Relaxed structures from a DFT study of Mo(CO)6 adsorbed on amorphous SiO2 with 4.1 Si-CH3 per nm²

They can include metastable forms and reference structures, such as a clean host or a free molecule. Learned potentials proposed many of the starting structures, and made any amorphous part.

A slab (C12H24MoO60Si29), relaxed in r2SCAN+rVV10 with the first 34 atoms held:
126
Lattice="12.0481 0 0 -0.1842 12.0409 0 0 0 32" pbc="T T F"
H 6.495 8.504 5
H 1.397 2.37 5.221
H 5.891 4.253 5.189
H 11.44 11.547 5.236
O 0.269 11.591 5.618
O 0.771 2.226 5.933
O 8.161 3.645 6.092
H 10.633 4.226 6.212
Si 6.606 3.958 6.436
Si 6.571 8.685 6.449
Si 0.771 0.764 6.654
O 7.192 10.182 6.744
H 2.94 4.14 6.884
Si 9.444 3.98 7.027
O 5.941 2.668 7.147
O 7.549 7.546 7.092
O 5.076 8.57 7.086
O 2.237 0.405 7.21
O 6.488 5.182 7.481
O 9.145 0.083 7.704
O 11.695 0.874 7.784
O 9.067 5.368 7.81
O 3.884 10.753 7.875
O 9.703 2.679 7.951
Si 7.654 6.183 7.968
Si 7.948 10.878 8
Si 3.326 0.06 8.346
Si 10.2 1.178 8.301
Si 4.285 9.267 8.312
O 8.806 9.659 8.647
O 2.967 8.441 8.835
O 6.863 11.426 9.101
O 5.329 9.28 9.562
O 2.308 11.819 9.685
Si 2.996 4.307 8.335
O 2.992 5.901 8.479
O 4.469 1.164 8.658
Si 5.355 2.519 8.665
O 4.364 3.744 8.985
O 1.776 3.636 9.171
O 7.334 6.453 9.528
Si 2.85 7.031 9.595
O 6.512 2.624 9.812
O 10.334 1.088 9.9
Si 9.222 9.486 10.204
O 1.422 6.817 10.339
O 10.701 10.048 10.443
O 11.708 3.276 10.583
O 4.147 7.031 10.584
Si 1.279 3.343 10.688
O 9.046 7.975 10.716
Si 7.103 11.458 10.711
O 9.016 3.145 10.816
Si 10.439 2.338 10.929
Si 4.987 8.396 10.916
Si 7.572 2.409 11.021
Si 7.71 7.085 10.964
Si 2.023 0.322 11.128
O 7.925 0.842 11.061
O 8.2 10.355 11.093
O 1.971 1.955 11.207
O 0.336 11.861 11.356
O 6.429 7.956 11.512
O 1.655 4.597 11.684
O 5.883 11.233 11.748
Si 1.172 6.159 11.808
Si 11.458 10.612 11.752
O 3.987 9.251 11.857
O 8.073 5.99 12.073
O 0.339 9.367 12.199
O 2.788 11.66 12.244
O 10.73 1.774 12.402
O 11.722 6.209 12.443
O 7.052 2.725 12.532
O 1.955 7.206 12.798
Si 3.385 10.31 12.929
O 10.415 11.196 12.868
H 10.402 4.321 13.166
H 8.931 3.441 13.294
Si 1.166 8.553 13.329
Si 5.994 11.198 13.409
Si 10.316 0.656 13.499
Si 8.574 5.839 13.628
H 7.086 9.074 13.697
H 8.306 10.335 13.691
O 8.754 0.966 13.844
C 9.486 4.24 13.751
O 6.206 0.68 13.938
Si 7.35 1.814 13.889
O 2.276 9.582 13.865
Si 11.331 6.649 14.007
O 9.736 6.951 14.009
C 7.307 10.086 14.038
O 4.555 10.685 13.953
O 3.308 2.13 14.124
H 6.294 5.44 14.443
O 0.064 8.043 14.391
H 6.752 7.132 14.607
H 0.356 0.777 14.749
C 7.111 6.107 14.722
H 9.754 3.965 14.769
H -0.031 4.389 14.824
C 11.345 0.852 15.007
H 7.294 10.093 15.13
C 3.29 1.76 15.202
C -0.075 5.402 15.221
C 7.132 2.763 15.447
H 11.174 1.824 15.473
H 6.128 3.193 15.459
H 0.936 5.701 15.505
H 7.841 3.56 15.638
H 11.124 0.075 15.741
H 7.341 5.955 15.778
H 11.377 5.382 16.137
H 7.192 2.047 16.271
O 1.313 10.604 16.589
C 1.941 11.539 16.764
O 5.75 11.54 16.883
C 4.968 0.1 16.962
Mo 3.234 1.186 17.185
C 1.512 2.266 17.44
O 0.559 2.877 17.599
C 4.313 2.852 17.689
O 4.901 3.784 17.99
C 3.185 0.667 19.166
O 3.158 0.387 20.273

A slab (C12H24MoO60Si29), relaxed in r2SCAN+rVV10 with the first 34 atoms held:
126
Lattice="12.0481 0 0 -0.1842 12.0409 0 0 0 32" pbc="T T F"
H 6.495 8.504 5
H 1.397 2.37 5.221
H 5.891 4.253 5.189
H 11.44 11.547 5.236
O 0.269 11.591 5.618
O 0.771 2.226 5.933
O 8.161 3.645 6.092
H 10.633 4.226 6.212
Si 6.606 3.958 6.436
Si 6.571 8.685 6.449
Si 0.771 0.764 6.654
O 7.192 10.182 6.744
H 2.94 4.14 6.884
Si 9.444 3.98 7.027
O 5.941 2.668 7.147
O 7.549 7.546 7.092
O 5.076 8.57 7.086
O 2.237 0.405 7.21
O 6.488 5.182 7.481
O 9.145 0.083 7.704
O 11.695 0.874 7.784
O 9.067 5.368 7.81
O 3.884 10.753 7.875
O 9.703 2.679 7.951
Si 7.654 6.183 7.968
Si 7.948 10.878 8
Si 3.326 0.06 8.346
Si 10.2 1.178 8.301
Si 4.285 9.267 8.312
O 8.806 9.659 8.647
O 2.967 8.441 8.835
O 6.863 11.426 9.101
O 5.329 9.28 9.562
O 2.308 11.819 9.685
Si 2.998 4.306 8.334
O 3.001 5.901 8.473
O 4.47 1.163 8.659
Si 5.357 2.517 8.666
O 4.364 3.741 8.987
O 1.774 3.637 9.166
O 7.34 6.451 9.533
Si 2.853 7.029 9.589
O 6.513 2.621 9.814
O 10.336 1.087 9.901
Si 9.223 9.485 10.203
O 1.42 6.81 10.323
O 10.7 10.058 10.429
O 11.708 3.275 10.588
O 4.146 7.029 10.583
Si 1.279 3.345 10.684
O 9.047 7.975 10.72
Si 7.103 11.453 10.711
O 9.017 3.14 10.819
Si 10.44 2.333 10.934
Si 4.982 8.397 10.915
Si 7.571 2.405 11.027
Si 7.708 7.088 10.972
Si 2.027 0.327 11.127
O 7.922 0.837 11.066
O 8.201 10.353 11.093
O 1.973 1.96 11.207
O 0.345 11.856 11.365
O 6.424 7.961 11.512
O 1.664 4.598 11.678
Si 11.452 10.613 11.745
O 5.883 11.216 11.745
Si 1.179 6.16 11.795
O 3.965 9.261 11.833
O 8.065 6.008 12.099
O 0.316 9.352 12.183
O 2.808 11.686 12.241
O 10.734 1.766 12.406
O 11.733 6.206 12.439
O 7.056 2.722 12.538
O 1.961 7.217 12.775
Si 3.385 10.322 12.912
O 10.408 11.192 12.86
H 10.421 4.3 13.153
H 8.934 3.442 13.283
Si 1.164 8.557 13.306
Si 5.996 11.188 13.406
Si 10.317 0.649 13.505
Si 8.604 5.836 13.64
C 9.504 4.231 13.739
H 7.062 9.056 13.736
H 8.303 10.297 13.663
O 8.756 0.961 13.849
O 2.257 9.607 13.839
O 6.206 0.669 13.923
Si 7.348 1.804 13.895
O 4.561 10.657 13.943
Si 11.358 6.641 14.006
O 9.768 6.948 14.014
C 7.309 10.075 14.041
O 0.094 8.036 14.395
H 6.325 5.522 14.538
O 4.361 7.541 14.541
H 0.356 0.693 14.779
H 9.768 3.949 14.757
C 7.205 6.106 14.81
H 6.927 7.16 14.789
H 11.976 4.37 14.857
C 11.345 0.812 15.018
H 7.327 10.117 15.133
C -0.03 5.398 15.21
H 1.017 5.647 15.397
H 11.209 1.786 15.491
C 7.129 2.74 15.46
H 6.139 3.2 15.471
C 4.162 7.951 15.587
H 11.087 0.041 15.747
H 7.866 3.506 15.67
H 7.488 5.86 15.835
H 11.5 5.457 16.17
H 7.152 2.005 16.269
O 1.224 10.255 16.688
C 2.159 9.661 16.953
O 5.586 11.25 16.951
C 4.968 10.307 17.131
Mo 3.854 8.621 17.506
C 2.711 6.961 17.89
O 2.07 6.04 18.104
C 5.544 7.612 18.073
O 6.489 7.051 18.387
C 3.589 9.243 19.443
O 3.45 9.582 20.525

A slab (C12H24MoO60Si29), relaxed in r2SCAN+rVV10 with the first 34 atoms held:
126
Lattice="12.0481 0 0 -0.1842 12.0409 0 0 0 32" pbc="T T F"
H 6.495 8.504 5
H 1.397 2.37 5.221
H 5.891 4.253 5.189
H 11.44 11.547 5.236
O 0.269 11.591 5.618
O 0.771 2.226 5.933
O 8.161 3.645 6.092
H 10.633 4.226 6.212
Si 6.606 3.958 6.436
Si 6.571 8.685 6.449
Si 0.771 0.764 6.654
O 7.192 10.182 6.744
H 2.94 4.14 6.884
Si 9.444 3.98 7.027
O 5.941 2.668 7.147
O 7.549 7.546 7.092
O 5.076 8.57 7.086
O 2.237 0.405 7.21
O 6.488 5.182 7.481
O 9.145 0.083 7.704
O 11.695 0.874 7.784
O 9.067 5.368 7.81
O 3.884 10.753 7.875
O 9.703 2.679 7.951
Si 7.654 6.183 7.968
Si 7.948 10.878 8
Si 3.326 0.06 8.346
Si 10.2 1.178 8.301
Si 4.285 9.267 8.312
O 8.806 9.659 8.647
O 2.967 8.441 8.835
O 6.863 11.426 9.101
O 5.329 9.28 9.562
O 2.308 11.819 9.685
Si 2.996 4.306 8.334
O 2.995 5.9 8.475
O 4.469 1.164 8.659
Si 5.356 2.518 8.666
O 4.364 3.742 8.986
O 1.775 3.635 9.168
O 7.339 6.453 9.531
Si 2.852 7.029 9.591
O 6.512 2.623 9.814
O 10.337 1.089 9.901
Si 9.224 9.488 10.203
O 1.423 6.812 10.332
O 10.699 10.063 10.433
O 11.708 3.276 10.589
O 4.149 7.027 10.581
Si 1.28 3.344 10.686
O 9.05 7.977 10.717
Si 7.103 11.455 10.711
O 9.015 3.142 10.822
Si 10.439 2.335 10.935
Si 4.986 8.394 10.915
Si 7.57 2.406 11.027
Si 7.713 7.088 10.968
Si 2.03 0.326 11.129
O 7.923 0.839 11.062
O 8.2 10.353 11.093
O 1.974 1.959 11.209
O 0.349 11.853 11.37
O 6.428 7.957 11.512
O 1.665 4.596 11.681
Si 11.454 10.612 11.749
O 5.883 11.222 11.747
Si 1.181 6.158 11.804
O 3.974 9.252 11.842
O 8.078 6 12.085
O 0.316 9.348 12.184
O 2.815 11.681 12.238
O 10.732 1.767 12.406
O 7.049 2.719 12.538
O 11.737 6.205 12.45
O 1.966 7.213 12.784
Si 3.389 10.318 12.914
O 10.413 11.193 12.866
H 10.416 4.302 13.166
H 8.93 3.441 13.296
Si 1.165 8.553 13.308
Si 5.998 11.187 13.407
Si 10.313 0.652 13.506
Si 8.597 5.839 13.633
C 9.497 4.234 13.75
H 7.075 9.059 13.72
H 8.308 10.309 13.667
O 8.749 0.959 13.84
O 2.257 9.605 13.838
O 6.203 0.667 13.936
Si 7.343 1.804 13.895
O 4.564 10.653 13.947
Si 11.351 6.645 14.015
O 9.76 6.95 14.015
C 7.313 10.076 14.037
O 0.09 8.041 14.397
H 6.314 5.479 14.485
H 6.834 7.148 14.678
H 0.343 0.744 14.792
H 9.758 3.957 14.769
C 7.161 6.11 14.758
H -0.064 4.381 14.869
C 11.328 0.831 15.024
O 4.272 7.658 15.027
H 7.325 10.106 15.128
C -0.049 5.407 15.23
H 11.162 1.8 15.499
C 7.128 2.741 15.461
H 6.121 3.163 15.49
H 0.987 5.673 15.451
H 11.082 0.052 15.749
H 7.838 3.537 15.652
H 7.416 5.923 15.803
C 4.019 8.284 15.947
O 2.272 11.769 16.033
H 11.45 5.453 16.173
H 7.198 2.014 16.273
C 2.717 10.875 16.584
O 6.305 10.948 17.43
C 5.334 10.353 17.524
O 0.747 7.816 17.747
C 1.751 8.357 17.72
Mo 3.561 9.333 17.656
C 4.45 7.848 18.755
O 4.953 7.026 19.368
C 3.1 10.318 19.395
O 2.845 10.858 20.369

A slab (C12H24MoO60Si29), relaxed in r2SCAN+rVV10 with the first 34 atoms held:
126
Lattice="12.0481 0 0 -0.1842 12.0409 0 0 0 32" pbc="T T F"
H 6.495 8.504 5
H 1.397 2.37 5.221
H 5.891 4.253 5.189
H 11.44 11.547 5.236
O 0.269 11.591 5.618
O 0.771 2.226 5.933
O 8.161 3.645 6.092
H 10.633 4.226 6.212
Si 6.606 3.958 6.436
Si 6.571 8.685 6.449
Si 0.771 0.764 6.654
O 7.192 10.182 6.744
H 2.94 4.14 6.884
Si 9.444 3.98 7.027
O 5.941 2.668 7.147
O 7.549 7.546 7.092
O 5.076 8.57 7.086
O 2.237 0.405 7.21
O 6.488 5.182 7.481
O 9.145 0.083 7.704
O 11.695 0.874 7.784
O 9.067 5.368 7.81
O 3.884 10.753 7.875
O 9.703 2.679 7.951
Si 7.654 6.183 7.968
Si 7.948 10.878 8
Si 3.326 0.06 8.346
Si 10.2 1.178 8.301
Si 4.285 9.267 8.312
O 8.806 9.659 8.647
O 2.967 8.441 8.835
O 6.863 11.426 9.101
O 5.329 9.28 9.562
O 2.308 11.819 9.685
Si 2.991 4.305 8.337
O 2.983 5.899 8.487
O 4.47 1.165 8.658
Si 5.356 2.519 8.667
O 4.363 3.744 8.985
O 1.773 3.629 9.172
O 7.329 6.457 9.53
Si 2.847 7.032 9.601
O 6.513 2.632 9.816
O 10.335 1.091 9.902
Si 9.241 9.486 10.198
O 1.427 6.817 10.358
O 10.726 10.034 10.422
O 11.71 3.273 10.603
O 4.152 7.031 10.583
Si 1.283 3.339 10.694
O 9.043 7.974 10.719
Si 7.11 11.443 10.711
O 9.015 3.138 10.844
Si 10.442 2.329 10.947
Si 4.968 8.413 10.915
Si 7.567 2.399 11.031
Si 7.689 7.114 10.957
Si 2.04 0.321 11.136
O 7.913 0.834 11.055
O 8.232 10.364 11.085
O 1.979 1.955 11.213
O 0.36 11.843 11.367
O 6.416 7.986 11.512
O 1.679 4.592 11.685
Si 11.479 10.589 11.742
O 5.902 11.172 11.748
Si 1.188 6.151 11.828
O 3.943 9.252 11.836
O 8.003 6.018 12.096
O 0.348 9.33 12.173
O 2.829 11.686 12.246
O 10.736 1.76 12.418
O 7.041 2.7 12.543
O 11.743 6.173 12.475
O 1.97 7.199 12.817
O 10.429 11.169 12.849
Si 3.387 10.317 12.933
H 5.25 6.453 13.163
H 8.816 3.499 13.332
H 10.353 4.273 13.329
H 5.79 4.793 13.319
Si 1.177 8.553 13.333
Si 6.017 11.141 13.414
Si 10.319 0.62 13.499
Si 8.597 5.894 13.6
H 8.298 10.173 13.556
O 8.748 0.914 13.803
C 9.386 4.261 13.833
O 6.205 0.632 13.914
Si 7.347 1.762 13.893
C 5.319 5.616 13.869
O 9.737 7.003 13.93
O 2.254 9.617 13.854
O 4.585 10.61 13.945
Si 11.329 6.665 14.017
H 7.034 9.022 13.996
C 7.348 10.065 14.072
H 4.311 5.34 14.166
O 0.06 8.057 14.383
O 7.427 6.222 14.733
H 0.33 0.683 14.821
H 9.538 4.003 14.879
H 11.927 4.421 14.937
C 11.311 0.79 15.033
C 6.143 6.053 15.033
H 7.495 10.289 15.13
C 11.861 5.445 15.3
H 7.16 3.782 15.357
H 11.155 1.764 15.501
C 7.195 2.703 15.467
H 0.8 5.749 15.652
H 11.04 0.02 15.757
H 6.273 2.386 15.955
O 2.718 7.533 15.956
H 8.023 2.466 16.137
H 11.192 5.46 16.164
C 3.72 7.132 16.344
O 3.979 3.521 16.902
C 4.539 4.52 16.956
Mo 5.466 6.339 17.038
C 6.34 8.193 17.172
O 6.826 9.221 17.298
C 7.262 5.531 17.594
O 8.296 5.094 17.825
C 4.841 6.525 18.994
O 4.501 6.62 20.082
